Relaxed structures from a DFT study of these cases:
- tetrakis(dimethylamido)zirconium adsorbed on a full inhibitor layer of bis(dimethylamino)dimethylsilane (bound by SiMe2(NMe2)2 + H* → SiC4H12N* + C2H7N; 2.1 per nm²) on amorphous SiO2 with 4.1 OH per nm²
- the reaction O-H* + Zr(NMe2)4 → O-Zr(NMe2)3* + HNMe2 (Zr(NMe2)4 = tetrakis(dimethylamido)zirconium) at a full inhibitor layer of bis(dimethylamino)dimethylsilane (bound by SiMe2(NMe2)2 + H* → SiC4H12N* + C2H7N; 2.1 per nm²) on amorphous SiO2 with 4.1 OH per nm²
- the reaction O-[C4H12NSi]* + Zr(NMe2)4 → O-Zr(NMe2)3* + [C4H12NSi]NMe2 (Zr(NMe2)4 = tetrakis(dimethylamido)zirconium) at a full inhibitor layer of bis(dimethylamino)dimethylsilane (bound by SiMe2(NMe2)2 + H* → SiC4H12N* + C2H7N; 2.1 per nm²) on amorphous SiO2 with 4.1 OH per nm²
- tetrakis(dimethylamido)zirconium adsorbed on a full inhibitor layer of bis(dimethylamino)dimethylsilane (bound by SiMe2(NMe2)2 + H* → SiC4H12N* + C2H7N; 2.1 per nm²), less one molecule per cell, on amorphous SiO2 with 4.1 OH per nm²
- the reaction O-[C4H12NSi]* + Zr(NMe2)4 → O-Zr(NMe2)3* + [C4H12NSi]NMe2 (Zr(NMe2)4 = tetrakis(dimethylamido)zirconium) at a full inhibitor layer of bis(dimethylamino)dimethylsilane (bound by SiMe2(NMe2)2 + H* → SiC4H12N* + C2H7N; 2.1 per nm²), less one molecule per cell, on amorphous SiO2 with 4.1 OH per nm²
- the reaction O-H* + Zr(NMe2)4 → O-Zr(NMe2)3* + HNMe2 (Zr(NMe2)4 = tetrakis(dimethylamido)zirconium) at a full inhibitor layer of bis(dimethylamino)dimethylsilane (bound by SiMe2(NMe2)2 + H* → SiC4H12N* + C2H7N; 2.1 per nm²), less one molecule per cell, on amorphous SiO2 with 4.1 OH per nm²

They can include metastable forms and reference structures, such as a clean host or a free molecule. Learned potentials proposed many of the starting structures, and made any amorphous part.

A slab (C20H69N7O60Si32Zr), relaxed in r2SCAN+rVV10 with the first 34 atoms held:
189
Lattice="12.0481 0 0 -0.1842 12.0409 0 0 0 30" pbc="T T F"
H 6.495 8.504 6
H 1.397 2.37 6.221
H 5.891 4.253 6.189
H 11.44 11.547 6.236
O 0.269 11.591 6.618
O 0.771 2.226 6.933
O 8.161 3.645 7.092
H 10.633 4.226 7.212
Si 6.606 3.958 7.436
Si 6.571 8.685 7.449
Si 0.771 0.764 7.654
O 7.192 10.182 7.744
H 2.94 4.14 7.884
Si 9.444 3.98 8.027
O 5.941 2.668 8.148
O 7.549 7.546 8.092
O 5.076 8.57 8.086
O 2.237 0.405 8.21
O 6.488 5.182 8.481
O 9.145 0.083 8.704
O 11.695 0.874 8.784
O 9.067 5.368 8.81
O 3.884 10.753 8.875
O 9.703 2.679 8.951
Si 7.654 6.183 8.968
Si 7.948 10.878 9.001
Si 3.326 0.06 9.346
Si 10.2 1.178 9.301
Si 4.285 9.267 9.312
O 8.806 9.659 9.647
O 2.968 8.441 9.835
O 6.863 11.426 10.101
O 5.329 9.28 10.562
O 2.308 11.819 10.685
Si 3.006 4.296 9.335
O 3.006 5.892 9.468
O 4.472 1.163 9.66
Si 5.363 2.516 9.666
O 4.376 3.744 9.99
O 1.795 3.608 10.17
O 7.306 6.467 10.515
Si 2.85 7.024 10.578
O 6.535 2.629 10.794
O 10.345 1.095 10.904
Si 9.193 9.476 11.214
O 1.415 6.802 11.299
O 10.678 10.016 11.453
O 11.73 3.252 11.585
O 4.141 7.032 11.576
Si 1.295 3.318 11.688
O 9.013 7.967 11.737
Si 7.098 11.489 11.705
O 9.044 3.16 11.806
Si 4.983 8.394 11.914
O 7.964 0.856 12.024
Si 10.453 2.338 11.953
Si 7.604 2.426 11.999
Si 7.68 7.067 11.959
Si 2.004 0.3 12.131
O 8.158 10.345 12.109
O 1.987 1.935 12.227
O 0.305 11.857 12.325
O 6.412 7.941 12.526
O 1.671 4.585 12.664
Si 11.44 10.608 12.746
O 5.853 11.339 12.729
Si 1.141 6.13 12.756
O 3.999 9.25 12.865
O 8.009 5.908 13.012
O 0.337 9.387 13.224
O 11.661 6.188 13.304
O 2.732 11.608 13.258
O 10.74 1.773 13.433
O 7.055 2.731 13.495
H 4.83 5.689 13.496
O 1.909 7.163 13.769
O 10.362 11.183 13.831
Si 3.358 10.273 13.946
H 5.115 4.046 14.06
Si 1.131 8.505 14.325
H 7.887 10.213 14.34
C 4.746 5.028 14.36
Si 5.929 11.302 14.383
Si 10.27 0.634 14.472
H 3.679 4.942 14.586
Si 8.503 5.739 14.55
O 9.201 4.295 14.738
O 8.704 0.92 14.755
Si 7.367 1.837 14.844
Si 11.249 6.568 14.859
O 9.658 6.848 14.88
O 2.29 9.478 14.878
O 7.111 10.33 14.897
O 4.537 10.715 14.94
O 6.162 0.766 14.958
O -0.015 7.943 15.32
H 8.816 3.774 15.465
O 7.258 5.973 15.539
H 5.229 8.113 15.586
O 11.751 5.404 15.827
Si 5.655 5.726 15.809
O 11.081 0.728 15.855
H 1.627 0.761 15.869
O 7.478 2.767 16.148
H 4.169 3.227 16.289
C 4.974 7.364 16.343
H 10.254 9.586 16.284
H 2.637 11.573 16.321
H 1.706 3.41 16.425
H 6.768 3.439 16.459
H 3.888 7.36 16.451
C 1.956 0.099 16.67
H 0.189 2.619 16.787
H 8.945 10.63 16.852
N 0.707 11.224 17.044
N 5.67 4.489 17.072
C 9.966 10.297 17.061
C 0.91 3.342 17.171
Si 11.119 11.753 17.15
H 5.166 0.287 17.345
C 4.523 3.596 17.251
H 5.412 7.709 17.282
Si 0.146 5.012 17.371
H 2.291 6.183 17.414
H 2.3 0.72 17.511
H 10.08 3.237 17.512
H 1.961 9.604 17.507
H 5.988 10.875 17.491
H 8.939 4.586 17.57
H 3.69 4.088 17.769
H 4.825 2.731 17.852
H 1.013 7.291 17.885
C 1.368 6.265 17.994
H 9.934 9.759 18.013
C 1.172 10.209 17.973
C 5.244 11.497 18.013
H 1.34 2.95 18.095
C 9.742 4.077 18.12
H 4.338 10.887 18.131
H 7.002 5.639 18.235
H 0.355 9.536 18.247
C 6.185 4.929 18.372
N 10.837 4.981 18.42
H 7.045 1.546 18.547
H 9.629 6.725 18.568
H 7.933 0.032 18.71
C 10.908 0.694 18.686
H 9.872 1.04 18.67
H 11.546 1.57 18.808
H 6.569 4.072 18.935
H 1.593 10.64 18.897
H 9.305 3.668 19.04
H 5.404 5.414 18.972
H 1.621 6.095 19.043
C 10.378 6.153 19.14
C 7.151 0.651 19.179
H 3.599 7.773 19.198
H 6.049 8.114 19.302
N 5.73 11.963 19.3
H 11.209 6.821 19.368
H 11.029 0.066 19.573
H 3.195 1.595 19.603
H 1.552 0.953 19.786
H 9.914 5.858 20.088
H 7.511 0.962 20.162
C 3.546 8.135 20.237
C 2.49 1.169 20.32
C 5.916 8.503 20.324
H 2.567 8.601 20.372
N 4.601 9.071 20.53
H 6.699 9.26 20.476
H 3.588 7.247 20.89
Zr 4.704 11.107 20.851
N 2.865 12.026 20.92
H 6.128 7.677 21.021
H 2.259 1.942 21.072
H 1.046 11.047 21.411
C 1.974 11.41 21.88
H 2.453 10.54 22.353
H 5.165 1.445 22.555
N 5.772 11.538 22.56
H 1.874 0.06 22.688
H 6.695 9.684 22.898
C 5.84 0.818 23.145
H 6.814 1.329 23.191
C 6.643 10.684 23.335
H 7.667 11.085 23.386
H 5.444 0.779 24.172
H 6.288 10.574 24.371

A slab (C20H69N7O60Si32Zr), relaxed in r2SCAN+rVV10 with the first 34 atoms held:
189
Lattice="12.0481 0 0 -0.1842 12.0409 0 0 0 30" pbc="T T F"
H 6.495 8.504 6
H 1.397 2.37 6.221
H 5.891 4.253 6.189
H 11.44 11.547 6.236
O 0.269 11.591 6.618
O 0.771 2.226 6.933
O 8.161 3.645 7.092
H 10.633 4.226 7.212
Si 6.606 3.958 7.436
Si 6.571 8.685 7.449
Si 0.771 0.764 7.654
O 7.192 10.182 7.744
H 2.94 4.14 7.884
Si 9.444 3.98 8.027
O 5.941 2.668 8.148
O 7.549 7.546 8.092
O 5.076 8.57 8.086
O 2.237 0.405 8.21
O 6.488 5.182 8.481
O 9.145 0.083 8.704
O 11.695 0.874 8.784
O 9.067 5.368 8.81
O 3.884 10.753 8.875
O 9.703 2.679 8.951
Si 7.654 6.183 8.968
Si 7.948 10.878 9.001
Si 3.326 0.06 9.346
Si 10.2 1.178 9.301
Si 4.285 9.267 9.312
O 8.806 9.659 9.647
O 2.968 8.441 9.835
O 6.863 11.426 10.101
O 5.329 9.28 10.562
O 2.308 11.819 10.685
Si 3.02 4.297 9.335
O 3.021 5.892 9.475
O 4.476 1.162 9.663
Si 5.37 2.512 9.667
O 4.39 3.743 9.993
O 1.811 3.601 10.163
O 7.316 6.457 10.521
Si 2.847 7.025 10.584
O 6.563 2.624 10.781
O 10.337 1.074 10.902
Si 9.19 9.479 11.218
O 1.405 6.795 11.29
O 10.666 10.031 11.477
O 11.747 3.232 11.562
O 4.131 7.037 11.592
Si 1.315 3.314 11.683
O 9.014 7.968 11.739
Si 7.091 11.49 11.705
Si 10.493 2.3 11.948
O 9.077 3.148 11.866
Si 4.968 8.405 11.918
O 7.968 0.853 12.041
Si 7.606 2.419 12.007
Si 7.669 7.085 11.961
Si 2.004 0.297 12.134
O 8.146 10.342 12.108
O 1.996 1.931 12.223
O 0.301 11.863 12.329
O 6.412 7.976 12.505
O 1.678 4.584 12.653
O 5.839 11.357 12.716
Si 1.142 6.126 12.754
Si 11.421 10.63 12.775
O 3.99 9.266 12.868
O 7.956 5.955 13.056
O 11.667 6.158 13.322
O 0.304 9.407 13.269
O 2.722 11.608 13.265
O 10.771 1.786 13.441
O 7.065 2.777 13.486
H 9.328 3.87 13.658
O 1.911 7.177 13.745
O 10.345 11.229 13.849
H 4.845 5.247 13.857
Si 3.362 10.284 13.963
H 7.891 10.25 14.242
Si 1.13 8.5 14.332
Si 5.94 11.342 14.374
Si 10.28 0.678 14.521
O 9.254 4.232 14.551
Si 8.523 5.685 14.555
O 8.732 1.04 14.809
H 5.878 8.101 14.804
O 6.187 0.801 14.942
Si 7.357 1.912 14.868
C 4.664 4.957 14.897
Si 11.264 6.522 14.888
O 9.664 6.786 14.94
O 2.283 9.486 14.887
O 7.17 10.415 14.86
O 4.548 10.752 14.934
H 4.849 3.885 14.976
H 3.606 5.141 15.103
O 0.001 7.904 15.326
O 7.349 5.666 15.643
H 1.583 0.2 15.713
O 11.769 5.352 15.844
C 5.479 7.78 15.765
H 4.411 8.007 15.79
O 11.136 0.761 15.869
Si 5.737 5.971 16.022
O 7.202 2.812 16.186
H 7.494 3.732 16.152
H 10.872 9.72 16.339
H 5.963 8.396 16.524
C 1.979 0.171 16.728
H 9.304 10.36 16.842
H 2.536 11.406 16.79
H 2.505 1.121 16.905
H 1.749 3.466 16.886
H 0.189 2.668 16.951
C 10.366 10.306 17.106
H 5.759 11.114 17.149
H 9.816 3.509 17.326
H 4.371 3.802 17.282
Si 11.106 12 17.322
C 0.814 3.408 17.451
Si 0.029 5.081 17.459
H 2.132 6.319 17.476
H 8.684 4.84 17.614
N 5.468 5.554 17.654
H 7.388 11.546 17.709
N 0.731 12.019 17.69
H 4.05 9.632 17.842
H 0.817 7.391 17.946
C 9.519 4.273 18.047
H 10.44 9.747 18.044
C 6.436 11.084 18.012
H 5.14 1.263 18.086
C 4.787 4.364 18.117
C 1.208 6.378 18.06
H 3.705 7.923 18.156
H 6.654 10.025 18.22
H 9.317 1.065 18.296
N 10.628 5.152 18.367
H 6.65 7.152 18.359
H 2.431 9.135 18.354
H 1.048 3.046 18.454
C 3.508 8.949 18.501
C 10.333 0.854 18.644
H 9.47 6.907 18.646
H 6.731 1.645 18.74
H 5.473 3.701 18.656
C 6.108 6.281 18.735
H 3.964 4.623 18.799
H 10.797 1.802 18.923
H 9.138 3.762 18.942
C 5.8 1.097 18.951
H 1.479 6.234 19.109
C 1.217 11.997 19.053
C 10.212 6.283 19.17
H 1.981 11.221 19.19
N 5.857 11.733 19.169
H 1.859 0.916 19.336
H 6.829 5.645 19.268
H 11.062 6.913 19.431
H 10.241 0.245 19.547
H 5.374 6.642 19.467
H 5.332 1.54 19.832
H 0.407 11.794 19.758
N 3.904 9.136 19.877
H 9.748 5.944 20.106
H 8.932 8.92 20.096
H 8.471 10.63 20.189
H 3.341 7.207 20.565
Zr 5.393 10.368 20.607
H 2.088 8.451 20.717
C 8.463 9.684 20.738
C 3.175 8.275 20.778
N 7.113 9.323 21.103
H 7.49 7.238 21.164
H 9.111 9.803 21.621
H 2.694 11.287 21.571
C 7.063 8.047 21.779
H 3.473 8.456 21.818
H 6.03 7.766 22.011
N 4.671 11.341 22.275
C 3.265 11.648 22.431
H 3.274 0.69 22.52
H 7.621 8.062 22.728
H 2.842 11.178 23.333
H 6.501 11.508 23.283
C 5.446 11.756 23.423
H 5.558 0.801 23.588
H 5.106 11.265 24.348

A slab (C20H69N7O60Si32Zr), relaxed in r2SCAN+rVV10 with the first 34 atoms held:
189
Lattice="12.0481 0 0 -0.1842 12.0409 0 0 0 30" pbc="T T F"
H 6.495 8.504 6
H 1.397 2.37 6.221
H 5.891 4.253 6.189
H 11.44 11.547 6.236
O 0.269 11.591 6.618
O 0.771 2.226 6.933
O 8.161 3.645 7.092
H 10.633 4.226 7.212
Si 6.606 3.958 7.436
Si 6.571 8.685 7.449
Si 0.771 0.764 7.654
O 7.192 10.182 7.744
H 2.94 4.14 7.884
Si 9.444 3.98 8.027
O 5.941 2.668 8.148
O 7.549 7.546 8.092
O 5.076 8.57 8.086
O 2.237 0.405 8.21
O 6.488 5.182 8.481
O 9.145 0.083 8.704
O 11.695 0.874 8.784
O 9.067 5.368 8.81
O 3.884 10.753 8.875
O 9.703 2.679 8.951
Si 7.654 6.183 8.968
Si 7.948 10.878 9.001
Si 3.326 0.06 9.346
Si 10.2 1.178 9.301
Si 4.285 9.267 9.312
O 8.806 9.659 9.647
O 2.968 8.441 9.835
O 6.863 11.426 10.101
O 5.329 9.28 10.562
O 2.308 11.819 10.685
Si 3.005 4.295 9.335
O 3.008 5.891 9.466
O 4.472 1.163 9.661
Si 5.363 2.516 9.666
O 4.375 3.743 9.99
O 1.794 3.607 10.17
O 7.304 6.466 10.514
Si 2.853 7.023 10.576
O 6.533 2.63 10.798
O 10.345 1.096 10.904
Si 9.192 9.473 11.213
O 1.419 6.802 11.296
O 10.68 10.006 11.449
O 11.729 3.253 11.588
O 4.144 7.031 11.575
Si 1.294 3.317 11.688
O 9.009 7.965 11.738
Si 7.099 11.49 11.705
O 9.043 3.159 11.814
Si 4.983 8.395 11.914
O 7.963 0.857 12.024
Si 10.453 2.336 11.955
Si 7.601 2.428 12.004
Si 7.677 7.065 11.96
Si 2.003 0.298 12.131
O 8.158 10.346 12.108
O 1.982 1.932 12.228
O 0.305 11.849 12.321
O 6.412 7.942 12.526
O 1.674 4.584 12.663
Si 11.443 10.597 12.741
O 5.855 11.342 12.732
Si 1.146 6.13 12.752
O 3.997 9.249 12.864
O 8.001 5.904 13.012
O 0.341 9.379 13.22
O 11.664 6.192 13.291
O 2.73 11.606 13.257
O 10.744 1.764 13.432
O 7.049 2.728 13.501
H 4.809 5.812 13.591
O 1.912 7.159 13.77
O 10.363 11.17 13.823
Si 3.356 10.272 13.946
H 5.066 4.147 14.097
Si 1.133 8.501 14.327
H 7.88 10.204 14.336
C 4.724 5.127 14.436
Si 5.928 11.302 14.386
Si 10.269 0.62 14.464
Si 8.516 5.723 14.541
O 8.704 0.907 14.742
O 9.222 4.279 14.704
H 3.66 5.056 14.677
Si 7.374 1.832 14.847
Si 11.252 6.563 14.847
O 9.662 6.841 14.867
O 2.291 9.475 14.88
O 7.105 10.321 14.895
O 4.535 10.716 14.939
O 6.167 0.763 14.972
O -0.013 7.935 15.321
H 8.873 3.768 15.455
O 7.292 5.937 15.556
H 5.319 8.144 15.707
O 11.746 5.39 15.805
O 11.073 0.703 15.851
Si 5.694 5.746 15.882
H 1.617 0.715 15.967
O 7.509 2.755 16.156
H 1.709 3.311 16.235
H 4.187 3.253 16.258
H 10.194 9.568 16.267
H 2.592 11.487 16.397
H 6.804 3.429 16.463
C 5.14 7.405 16.495
H 0.177 2.592 16.681
C 1.916 0.019 16.751
H 4.085 7.455 16.766
H 8.881 10.628 16.8
C 0.953 3.276 17.025
H 2.412 6.107 17.027
C 9.892 10.283 17.035
N 5.694 4.466 17.097
N 0.642 11.156 17.074
Si 11.064 11.722 17.149
C 4.553 3.562 17.237
H 5.141 0.033 17.304
Si 0.281 4.974 17.293
H 5.731 7.722 17.357
H 2.256 0.602 17.621
H 10.138 3.325 17.558
H 9.12 4.77 17.639
H 1.885 9.554 17.614
H 5.825 10.549 17.558
H 4.866 2.66 17.777
H 3.725 4.018 17.794
C 1.616 6.174 17.774
H 1.27 7.209 17.782
H 1.415 2.856 17.92
H 9.831 9.749 17.987
C 1.059 10.146 18.029
C 5.11 11.252 18.016
H 4.154 10.722 18.111
C 9.887 4.19 18.174
H 7.055 5.536 18.302
H 0.236 9.461 18.252
C 6.226 4.835 18.412
H 7.084 1.135 18.517
N 11.067 4.989 18.456
C 10.85 0.676 18.674
H 9.811 1.016 18.655
H 2.052 5.945 18.749
H 10.039 6.836 18.716
H 11.486 1.557 18.778
H 6.599 3.945 18.929
H 7.632 11.605 18.851
H 5.457 5.302 19.042
H 1.415 10.582 18.977
H 9.435 3.817 19.102
C 7.069 0.285 19.218
C 10.746 6.169 19.236
H 4.203 7.78 19.332
N 5.573 11.729 19.307
H 3.197 1.884 19.46
H 11.647 6.74 19.464
H 10.979 0.062 19.57
H 1.519 1.57 19.946
H 5.572 8.73 19.924
H 7.396 0.642 20.197
H 10.285 5.88 20.188
H 1.955 8.261 20.153
C 4.615 8.284 20.221
C 2.546 1.702 20.318
N 3.709 9.292 20.728
H 2.546 2.61 20.943
Zr 4.367 11.256 20.895
H 4.829 7.503 20.969
C 2.417 8.728 21.038
N 2.999 0.547 21.051
H 1.729 9.497 21.398
H 2.483 7.948 21.814
H 1.136 0.015 21.929
C 2.172 0.264 22.206
H 6.428 9.601 22.301
N 5.545 11.49 22.569
H 2.387 11.452 22.773
H 2.134 1.115 22.902
C 6.454 10.448 22.994
H 7.493 10.809 23.036
H 5.035 1.341 23.142
C 5.741 0.577 23.473
H 6.738 1.042 23.529
H 6.202 10.061 23.993
H 5.467 0.283 24.498

A slab (C12H45N3O60Si32), relaxed in r2SCAN+rVV10 with the first 34 atoms held:
152
Lattice="12.0481 0 0 -0.1842 12.0409 0 0 0 27.5" pbc="T T F"
H 6.495 8.504 6
H 1.397 2.37 6.221
H 5.891 4.253 6.189
H 11.44 11.547 6.235
O 0.269 11.591 6.618
O 0.771 2.226 6.933
O 8.161 3.645 7.092
H 10.633 4.226 7.212
Si 6.606 3.958 7.436
Si 6.571 8.685 7.449
Si 0.771 0.764 7.654
O 7.192 10.182 7.743
H 2.94 4.14 7.884
Si 9.444 3.98 8.027
O 5.941 2.668 8.148
O 7.549 7.546 8.092
O 5.076 8.57 8.086
O 2.237 0.405 8.21
O 6.488 5.182 8.481
O 9.145 0.083 8.704
O 11.695 0.874 8.784
O 9.067 5.368 8.81
O 3.884 10.753 8.875
O 9.703 2.679 8.951
Si 7.654 6.183 8.968
Si 7.948 10.878 9
Si 3.326 0.06 9.347
Si 10.2 1.178 9.301
Si 4.285 9.267 9.312
O 8.806 9.659 9.647
O 2.968 8.441 9.835
O 6.863 11.426 10.101
O 5.329 9.28 10.562
O 2.308 11.819 10.685
Si 3.006 4.293 9.334
O 3.011 5.89 9.467
O 4.473 1.162 9.661
Si 5.364 2.515 9.666
O 4.375 3.741 9.991
O 1.794 3.605 10.167
O 7.309 6.462 10.517
Si 2.852 7.023 10.574
O 6.536 2.628 10.795
O 10.347 1.097 10.904
Si 9.19 9.473 11.213
O 1.416 6.802 11.29
O 10.676 10.016 11.444
O 11.731 3.253 11.591
O 4.141 7.033 11.575
Si 1.296 3.316 11.687
O 9.013 7.965 11.74
Si 7.097 11.488 11.706
O 9.044 3.157 11.816
Si 4.984 8.395 11.915
O 7.968 0.853 12.018
Si 10.455 2.336 11.958
Si 7.604 2.422 12.001
Si 7.681 7.064 11.963
Si 2.005 0.3 12.131
O 8.152 10.34 12.109
O 1.986 1.934 12.228
O 0.308 11.852 12.323
O 6.413 7.939 12.525
O 1.678 4.585 12.658
Si 1.145 6.129 12.746
Si 11.441 10.603 12.738
O 5.853 11.348 12.734
O 4.001 9.251 12.867
O 8.011 5.91 13.022
O 0.333 9.377 13.212
O 11.663 6.186 13.288
O 2.733 11.609 13.258
O 10.744 1.767 13.437
O 7.044 2.715 13.495
H 4.894 5.765 13.461
O 1.911 7.163 13.761
O 10.36 11.176 13.819
Si 3.356 10.274 13.948
H 5.13 4.11 14.009
C 4.773 5.095 14.313
Si 1.129 8.502 14.318
H 7.868 10.191 14.322
Si 5.923 11.298 14.389
Si 10.265 0.623 14.467
H 3.7 5.029 14.508
Si 8.51 5.732 14.559
O 8.699 0.908 14.742
Si 7.365 1.825 14.846
O 9.201 4.286 14.751
Si 11.262 6.553 14.847
O 9.672 6.834 14.885
O 2.281 9.482 14.873
O 7.1 10.315 14.89
O 4.53 10.716 14.946
O 6.163 0.756 14.982
O -0.012 7.933 15.314
H 8.801 3.759 15.468
O 7.271 5.972 15.555
O 11.786 5.382 15.796
Si 5.66 5.742 15.797
H 5.394 8.164 15.752
O 11.059 0.696 15.861
H 1.609 0.771 16.077
O 7.486 2.761 16.146
H 4.125 3.273 16.131
H 10.199 9.539 16.149
H 3.908 7.419 16.34
H 6.759 3.428 16.432
C 4.997 7.368 16.388
H 2.6 11.557 16.501
H 1.603 3.258 16.614
H 8.877 10.555 16.739
C 1.893 0.049 16.843
H 0.005 2.621 16.925
C 9.896 10.218 16.947
N 5.631 4.459 17.013
C 4.473 3.569 17.12
N 0.629 11.146 17.071
Si 11.038 11.671 17.126
C 0.761 3.306 17.309
H 2.383 6.031 17.251
Si 0.153 5.049 17.364
H 5.305 7.597 17.411
H 1.9 9.543 17.518
H 8.969 4.639 17.622
H 4.757 2.661 17.66
H 3.642 4.037 17.662
H 1.234 7.266 17.731
H 2.175 0.607 17.751
H 10.09 3.312 17.946
C 1.504 6.22 17.873
H 9.853 9.643 17.876
C 1.033 10.061 17.944
H 0.224 9.334 18.042
H 9.669 6.963 18.109
H 1.104 2.946 18.28
C 9.749 4.281 18.309
C 6.12 4.836 18.341
H 6.942 5.547 18.252
N 10.851 5.219 18.412
H 9.725 0.89 18.641
C 10.761 0.542 18.685
C 10.392 6.534 18.821
H 11.398 1.404 18.884
H 6.491 3.953 18.87
H 5.327 5.292 18.947
H 1.795 6.076 18.916
H 11.23 7.226 18.911
H 1.314 10.403 18.953
H 9.279 4.128 19.288
H 10.657 11.906 19.541
H 9.9 6.478 19.8

A slab (C12H45N3O60Si32), relaxed in r2SCAN+rVV10 with the first 34 atoms held:
152
Lattice="12.0481 0 0 -0.1842 12.0409 0 0 0 27.5" pbc="T T F"
H 6.495 8.504 6
H 1.397 2.37 6.221
H 5.891 4.253 6.189
H 11.44 11.547 6.235
O 0.269 11.591 6.618
O 0.771 2.226 6.933
O 8.161 3.645 7.092
H 10.633 4.226 7.212
Si 6.606 3.958 7.436
Si 6.571 8.685 7.449
Si 0.771 0.764 7.654
O 7.192 10.182 7.743
H 2.94 4.14 7.884
Si 9.444 3.98 8.027
O 5.941 2.668 8.148
O 7.549 7.546 8.092
O 5.076 8.57 8.086
O 2.237 0.405 8.21
O 6.488 5.182 8.481
O 9.145 0.083 8.704
O 11.695 0.874 8.784
O 9.067 5.368 8.81
O 3.884 10.753 8.875
O 9.703 2.679 8.951
Si 7.654 6.183 8.968
Si 7.948 10.878 9
Si 3.326 0.06 9.347
Si 10.2 1.178 9.301
Si 4.285 9.267 9.312
O 8.806 9.659 9.647
O 2.968 8.441 9.835
O 6.863 11.426 10.101
O 5.329 9.28 10.562
O 2.308 11.819 10.685
Si 3.018 4.303 9.336
O 3.018 5.897 9.482
O 4.475 1.163 9.663
Si 5.368 2.514 9.667
O 4.387 3.745 9.99
O 1.808 3.614 10.169
O 7.316 6.458 10.523
Si 2.849 7.029 10.592
O 6.553 2.631 10.79
O 10.337 1.07 10.899
Si 9.195 9.473 11.215
O 1.409 6.808 11.304
O 11.735 3.241 11.546
O 10.679 10.014 11.457
O 4.132 7.042 11.6
Si 1.302 3.323 11.683
O 9.012 7.964 11.742
Si 7.099 11.484 11.706
Si 10.49 2.301 11.936
O 9.071 3.147 11.859
Si 4.968 8.412 11.922
O 7.973 0.852 12.016
Si 7.602 2.412 12.008
Si 7.66 7.091 11.965
Si 2.005 0.304 12.132
O 8.163 10.347 12.108
O 1.985 1.939 12.222
O 0.303 11.86 12.308
O 6.413 7.993 12.506
O 1.644 4.592 12.665
Si 11.447 10.61 12.747
O 5.86 11.352 12.734
Si 1.122 6.141 12.762
O 3.98 9.283 12.852
O 7.929 5.964 13.07
O 0.345 9.393 13.219
O 11.635 6.208 13.301
O 2.722 11.623 13.271
O 10.783 1.775 13.422
O 7.078 2.741 13.502
H 9.327 3.896 13.567
O 1.888 7.165 13.783
O 10.377 11.193 13.836
Si 3.355 10.288 13.959
Si 1.122 8.515 14.337
H 7.921 10.258 14.347
Si 5.944 11.308 14.392
Si 10.31 0.648 14.482
O 9.322 4.244 14.469
Si 8.534 5.661 14.544
H 4.781 6.831 14.626
O 8.747 0.94 14.75
Si 7.403 1.857 14.865
Si 11.241 6.566 14.872
O 9.637 6.795 14.95
O 2.287 9.486 14.885
O 7.121 10.312 14.881
O 4.545 10.731 14.94
O 6.224 0.759 14.98
H 5.843 8.151 15.141
O -0.043 7.958 15.318
C 5.201 7.343 15.496
O 7.38 5.538 15.651
O 11.157 0.766 15.835
O 11.772 5.4 15.813
H 1.824 0.702 16.141
H 1.994 3.544 16.054
H 7.511 3.714 16.076
H 4.647 4.233 16.142
H 4.376 7.797 16.05
O 7.384 2.76 16.185
H 10.104 9.713 16.418
H 0.545 2.641 16.482
Si 6.112 6.145 16.574
H 2.688 11.401 16.621
C 1.261 3.378 16.849
H 7.508 8.51 16.85
H 8.879 10.891 16.909
C 1.823 11.999 16.917
C 5.052 4.699 17.045
H 2.329 6.454 17.031
H 10.101 3.52 17.115
N 0.663 11.138 17.082
C 9.866 10.488 17.151
Si 11.139 11.838 17.177
Si 0.401 4.962 17.257
H 1.8 9.441 17.535
H 5.593 3.923 17.586
H 1.785 2.954 17.707
H 9.202 4.941 17.668
H 4.208 5.025 17.656
H 2.282 0.49 17.842
C 1.595 6.272 17.82
C 7.61 8.048 17.833
C 0.956 10.006 17.944
C 9.94 4.18 17.969
N 6.727 6.906 17.972
H 1.094 7.217 18.029
H 8.665 7.765 17.961
H 0.098 9.335 17.996
H 9.782 10.01 18.13
N 11.187 4.787 18.405
H 11.678 1.786 18.645
H 7.376 8.814 18.583
C 11.062 0.886 18.662
H 10.017 1.202 18.723
H 2.143 5.972 18.717
H 9.493 3.586 18.774
H 1.226 10.305 18.97
C 6.789 6.304 19.287
H 6.109 5.456 19.357
H 10.34 6.483 19.368
H 7.801 5.951 19.534
H 11.294 0.335 19.577
C 11.017 5.636 19.564
H -0.075 6.04 19.896
H 6.5 7.033 20.054
H 10.588 5.064 20.396
